Relaxed surfaces of ILu4Ni3Si3 (P63/mmc)

Miller indices refer to the conventional cell with roughly a = 4.0 Å, c = 30.5 Å. A slab's termination, or an adsorbate's site, needn't be the most stable one. Unless it was free, the lattice is the bulk crystal's, which may come from another functional.

A (10-13) slab (8 I, 32 Lu, 24 Ni and 24 Si atoms), relaxed in r2SCAN with the first 32 atoms held:
88
Lattice="4.0012 0 0 2.0006 32.4194 0 0 0 28.4735" pbc="T T F"
Si 2.001 3.938 12.049
Lu 2.001 18.261 12.02
Si 4.001 7.829 12.146
Ni 4.001 16.153 12.526
Lu 4.001 1.866 12.567
Si 4.001 23.854 12.693
I 2.001 27.975 12.869
Si 4.001 32.096 13.045
Ni 2.001 7.377 13.213
Lu 2.001 21.664 13.172
Si 2.001 15.701 13.592
Lu 4.001 5.269 13.719
Si 4.001 19.592 13.69
Ni 2.001 3.197 14.237
Lu 4.001 13.849 14.184
Ni 2.001 31.808 14.167
Lu 2.001 24.965 14.289
I 2.001 11.21 14.51
Lu 4.001 29.874 14.731
Lu 4.001 8.57 14.836
Ni 2.001 19.222 14.784
Ni 4.001 23.031 14.854
Si 4.001 2.827 15.331
Lu 4.001 17.15 15.302
Si 2.001 6.718 15.429
Lu 2.001 0.755 15.849
Ni 2.001 15.042 15.808
Si 2.001 22.742 15.976
I 4.001 26.864 16.151
Si 2.001 30.985 16.327
Ni 4.001 6.266 16.495
Lu 4.001 20.553 16.454
I 2.001 13.222 7.702
Lu 4.001 16.005 7.877
Ni 2.001 6.519 8.294
Ni 4.001 24.101 8.271
Lu 4.001 10.591 8.514
Ni 2.001 22.075 8.596
Lu 4.001 19.263 8.68
Lu 4.001 31.973 8.674
Si 2.001 8.803 8.813
Si 4.001 5.597 8.861
Ni 2.001 17.319 9.117
Si 2.001 24.388 9.173
Lu 2.001 3.309 9.291
I 4.001 29.08 9.505
Ni 4.001 7.959 9.606
Si 4.001 1.132 9.696
Si 2.001 20.439 10.239
Lu 4.001 22.508 10.242
Si 4.001 16.851 10.367
Lu 4.001 25.819 10.611
Ni 4.001 4.242 10.818
Lu 2.001 6.348 10.762
Ni 2.001 0.653 10.891
Lu 2.001 14.975 10.852
I 4.001 12.232 11.15
Ni 4.001 20.165 11.447
Lu 2.001 31.017 11.412
Lu 2.001 9.64 11.517
Ni 2.001 24.193 11.541
Lu 2.001 4.199 16.771
Si 4.001 14.556 16.896
Si 2.001 18.761 17.05
Ni 4.001 30.704 17.451
Ni 4.001 2.249 17.624
Lu 4.001 23.687 17.691
Lu 2.001 12.868 17.892
I 4.001 10.113 18.014
Lu 2.001 7.338 18.14
Ni 4.001 18.237 18.14
Ni 2.001 21.533 18.098
Lu 2.001 28.819 18.116
Lu 2.001 16.24 18.199
Si 4.001 5.487 18.742
Si 2.001 2.048 18.777
Lu 2.001 32.198 18.928
Ni 2.001 4.471 19.309
Ni 4.001 14.529 19.33
Si 4.001 21.166 19.336
I 2.001 25.553 19.497
Si 4.001 30.14 19.64
Lu 2.001 19.013 19.918
Si 4.001 16.872 20.119
Si 2.001 14.366 20.26
Lu 4.001 3.178 20.371
Lu 2.001 22.682 20.387
Ni 2.001 29.88 20.506

A (10-12) slab (8 I, 32 Lu, 24 Ni and 24 Si atoms), relaxed in r2SCAN with the first 31 atoms held:
88
Lattice="4.0012 0 0 0 31.4799 0 0 0 28.6736" pbc="T T F"
Ni 0 2.421 12.059
Ni 2.001 18.161 12.059
Lu 0 23.709 12.127
Si 2.001 9.843 12.55
Lu 2.001 0.557 12.822
Si 0 5.963 12.858
Si 2.001 21.703 12.858
Lu 0 27.109 12.894
Si 0 17.823 13.167
Lu 2.001 3.956 13.589
Ni 0 9.504 13.657
Ni 2.001 25.244 13.657
Lu 2.001 16.043 13.949
Ni 0 21.448 13.985
Si 0 1.829 14.293
Lu 2.001 7.461 14.38
I 0 13.451 14.548
I 2.001 29.191 14.548
Lu 2.001 19.442 14.716
Si 0 25.074 14.803
Ni 0 5.454 15.112
Lu 2.001 10.86 15.148
Ni 2.001 1.658 15.439
Ni 0 17.398 15.439
Lu 2.001 22.946 15.507
Si 0 9.08 15.93
Si 2.001 5.2 16.238
Si 0 20.94 16.238
Lu 0 31.274 16.202
Lu 2.001 26.346 16.274
Si 2.001 17.06 16.547
I 0 14.81 7.817
I 2.001 30.953 7.844
Lu 2.001 20.881 7.864
Lu 2.001 8.825 8.128
Si 0 26.374 8.072
Ni 0 6.851 8.504
Lu 2.001 12.593 8.716
Lu 2.001 24.424 8.932
Ni 2.001 3.817 8.977
Si 0 10.714 9.139
Ni 0 19.735 9.076
Si 2.001 6.271 9.308
Si 0 22.176 9.344
Lu 2.001 27.85 9.298
Lu 0 1.303 9.403
Si 2.001 18.787 9.76
Ni 2.001 10.355 10.307
Ni 0 26.012 10.316
Lu 0 16.972 10.421
Lu 0 4.623 10.464
Ni 2.001 22.028 10.5
Si 2.001 2.529 10.875
Lu 0 8.182 10.936
I 0 29.943 11.19
I 2.001 14.305 11.257
Si 2.001 25.837 11.442
Lu 0 20.196 11.584
Ni 2.001 6.265 11.698
Lu 0 11.649 11.824
Lu 0 3.171 16.97
Ni 2.001 8.814 17.136
Ni 0 24.474 17.075
Lu 0 6.734 17.424
Ni 2.001 20.803 17.449
Lu 0 15.393 17.518
Si 2.001 1.103 17.645
Lu 0 18.733 17.78
Si 2.001 24.057 18.112
I 0 28.37 18.347
I 2.001 12.854 18.423
Lu 0 9.692 18.683
Ni 0 1.012 18.789
Ni 2.001 5.355 18.862
Lu 0 21.951 19.015
Ni 2.001 17.298 19.064
Si 2.001 7.744 19.327
Si 0 4.589 19.583
Si 2.001 19.771 19.583
Lu 0 25.276 19.659
Lu 2.001 30.752 19.766
Ni 0 6.875 19.913
Si 0 16.662 20.025
Lu 2.001 2.575 20.232
Ni 0 18.949 20.275
Ni 2.001 23.611 20.268
Lu 2.001 15.014 20.656
Si 0 0.661 21.081

A (10-11) slab (6 I, 24 Lu, 18 Ni and 18 Si atoms), relaxed in r2SCAN with the first 25 atoms held:
66
Lattice="4.0012 0 0 2.0006 30.9024 0 0 0 25.4844" pbc="T T F"
Lu 4.001 24.411 10.978
Lu 4.001 5.326 11.149
I 2.001 14.868 11.063
Lu 4.001 27.874 11.369
Ni 2.001 18.889 11.517
Lu 4.001 8.895 11.552
Lu 4.001 12.358 11.942
Si 2.001 22.497 11.924
Si 2.001 3.287 12.081
Ni 2.001 26.105 12.331
Ni 2.001 6.981 12.498
Si 4.001 18.674 12.655
I 2.001 30.125 12.785
Si 2.001 10.674 12.915
Ni 4.001 22.367 13.072
Ni 4.001 3.244 13.239
Si 4.001 26.061 13.489
Si 4.001 6.851 13.646
Lu 2.001 16.99 13.627
Lu 2.001 20.453 14.018
Ni 4.001 10.459 14.053
Lu 2.001 1.474 14.201
Lu 2.001 24.023 14.421
I 4.001 14.48 14.507
Lu 2.001 4.937 14.592
I 4.001 15.105 7.652
Lu 2.001 5.75 7.879
Lu 2.001 28.147 8.149
Lu 2.001 9.189 8.356
Ni 4.001 20.413 8.469
Si 4.001 22.663 8.649
Si 4.001 3.94 8.664
Lu 2.001 12.938 8.758
Ni 4.001 7.293 8.998
Ni 4.001 26.58 8.98
Si 2.001 19.575 9.143
I 4.001 30.57 9.197
Ni 2.001 21.965 9.347
Si 4.001 11.116 9.385
Ni 2.001 3.605 9.767
Lu 4.001 17.697 9.953
Si 2.001 26.346 10.094
Si 2.001 7.279 10.277
Lu 4.001 1.921 10.649
Ni 2.001 10.89 10.592
Lu 4.001 20.805 10.947
Lu 2.001 8.531 14.622
Lu 2.001 27.438 14.906
Ni 4.001 18.536 14.983
Si 4.001 22.064 15.297
Si 4.001 3 15.475
Lu 2.001 11.579 15.568
Ni 4.001 25.755 15.798
Ni 4.001 7.357 16.224
Si 2.001 18.366 16.201
Si 4.001 9.748 16.444
I 4.001 29.686 16.37
Ni 2.001 2.774 16.592
Ni 2.001 22.054 16.588
Lu 4.001 16.589 16.653
Si 2.001 6.66 16.924
Si 2.001 25.429 16.9
Ni 2.001 8.908 17.105
Lu 4.001 20.24 17.293
Lu 4.001 1.205 17.422
Lu 4.001 23.631 17.683

A (10-12) slab (8 I, 32 Lu, 24 Ni and 24 Si atoms), relaxed in r2SCAN with the first 36 atoms held:
88
Lattice="4.0012 0 0 0 31.4799 0 0 0 28.8325" pbc="T T F"
Ni 2.001 10.267 11.835
Ni 0 26.007 11.835
Lu 0 16.805 12.127
Ni 2.001 22.211 12.163
Si 2.001 2.591 12.471
Lu 0 8.223 12.558
I 2.001 14.214 12.726
I 0 29.954 12.726
Lu 0 20.205 12.894
Si 2.001 25.837 12.981
Ni 2.001 6.217 13.29
Lu 0 11.623 13.325
Ni 0 2.421 13.617
Ni 2.001 18.161 13.617
Lu 0 23.709 13.685
Si 2.001 9.843 14.108
Lu 2.001 0.557 14.38
Si 0 5.963 14.416
Si 2.001 21.703 14.416
Lu 0 27.109 14.452
Si 0 17.823 14.725
Lu 2.001 3.956 15.148
Ni 0 9.504 15.216
Ni 2.001 25.244 15.216
Lu 2.001 16.043 15.507
Ni 0 21.448 15.543
Si 0 1.829 15.851
Lu 2.001 7.461 15.938
I 0 13.451 16.106
I 2.001 29.191 16.106
Lu 2.001 19.442 16.274
Si 0 25.074 16.361
Ni 0 5.454 16.67
Lu 2.001 10.86 16.706
Ni 2.001 1.658 16.997
Ni 0 17.398 16.997
Si 0 7.834 7.776
Lu 2.001 5.8 8.039
Si 0 19.342 8.004
Lu 2.001 2.237 8.161
Ni 0 10.175 8.512
Ni 2.001 25.859 8.566
Lu 2.001 17.575 8.761
Si 0 3.878 9.081
I 0 14.769 9.056
Ni 0 23.758 9.076
I 2.001 30.92 9.285
Lu 2.001 20.921 9.356
Lu 2.001 8.725 9.544
Lu 2.001 12.087 9.523
Si 0 26.102 9.462
Ni 0 6.538 9.825
Ni 2.001 3.718 10.313
Ni 0 18.926 10.275
Lu 2.001 24.333 10.643
Si 0 10.594 10.738
Lu 2.001 27.636 10.818
Lu 0 1.461 10.886
Si 0 22.319 10.945
Si 2.001 6.333 10.98
Si 2.001 18.611 11.37
Lu 0 4.642 12
Lu 2.001 23.023 16.833
Si 0 9.055 17.462
Si 2.001 5.346 17.888
Si 0 21.332 17.853
Lu 2.001 26.204 17.947
Lu 0 0.03 18.014
Si 2.001 17.072 18.094
Lu 0 3.333 18.19
Ni 0 23.947 18.52
Ni 2.001 8.74 18.557
Ni 2.001 21.128 19.007
Lu 0 15.579 19.31
Lu 0 18.94 19.288
Si 2.001 1.563 19.37
Lu 0 6.745 19.477
I 0 28.226 19.548
Ni 2.001 3.908 19.757
I 2.001 12.896 19.776
Si 2.001 23.787 19.751
Lu 0 10.09 20.072
Ni 0 1.807 20.267
Ni 2.001 17.491 20.32
Lu 0 25.428 20.671
Si 2.001 8.323 20.828
Lu 0 21.866 20.794
Si 2.001 19.832 21.057

A (10-10) slab (6 I, 24 Lu, 18 Ni and 18 Si atoms), relaxed in r2SCAN with the first 36 atoms held:
66
Lattice="4.0012 0 0 0 30.7075 0 0 0 29.1006" pbc="T T F"
Lu 0 2.396 12.24
Lu 0 5.881 12.24
Lu 0 9.473 12.24
Lu 0 12.958 12.24
Si 0 19.314 12.24
Ni 0 23.031 12.24
Si 0 26.747 12.24
Si 2.001 3.96 13.395
Ni 2.001 7.677 13.395
Si 2.001 11.394 13.395
Lu 2.001 17.749 13.395
Lu 2.001 21.235 13.395
Lu 2.001 24.827 13.395
Lu 2.001 28.312 13.395
I 0 0 14.55
Ni 0 4.046 14.55
Si 0 7.677 14.55
Ni 0 11.307 14.55
I 0 15.354 14.55
Ni 0 19.4 14.55
Si 0 23.031 14.55
Ni 0 26.661 14.55
Lu 2.001 2.396 15.705
Lu 2.001 5.881 15.705
Lu 2.001 9.473 15.705
Lu 2.001 12.958 15.705
Si 2.001 19.314 15.705
Ni 2.001 23.031 15.705
Si 2.001 26.747 15.705
Si 0 3.96 16.86
Ni 0 7.677 16.86
Si 0 11.394 16.86
Lu 0 17.749 16.86
Lu 0 21.235 16.86
Lu 0 24.827 16.86
Lu 0 28.312 16.86
Ni 0 20.739 7.774
Si 0 23.031 7.778
Ni 0 25.323 7.774
Si 2.001 19.854 8.585
Si 2.001 26.208 8.585
Ni 2.001 23.031 8.738
Lu 0 18.148 9.658
Lu 0 27.913 9.658
Lu 0 21.316 10.195
Lu 0 24.745 10.195
I 2.001 0.346 10.867
I 2.001 15.008 10.867
Ni 2.001 19.42 10.981
Ni 2.001 26.641 10.981
Si 2.001 23.031 11.128
Si 2.001 7.677 17.973
Ni 2.001 4.066 18.12
Ni 2.001 11.287 18.12
I 2.001 15.7 18.234
I 2.001 30.362 18.234
Lu 0 5.963 18.906
Lu 0 9.391 18.906
Lu 0 2.794 19.442
Lu 0 12.559 19.442
Ni 2.001 7.677 20.363
Si 2.001 4.5 20.516
Si 2.001 10.854 20.516
Ni 0 5.385 21.327
Si 0 7.677 21.323
Ni 0 9.969 21.327
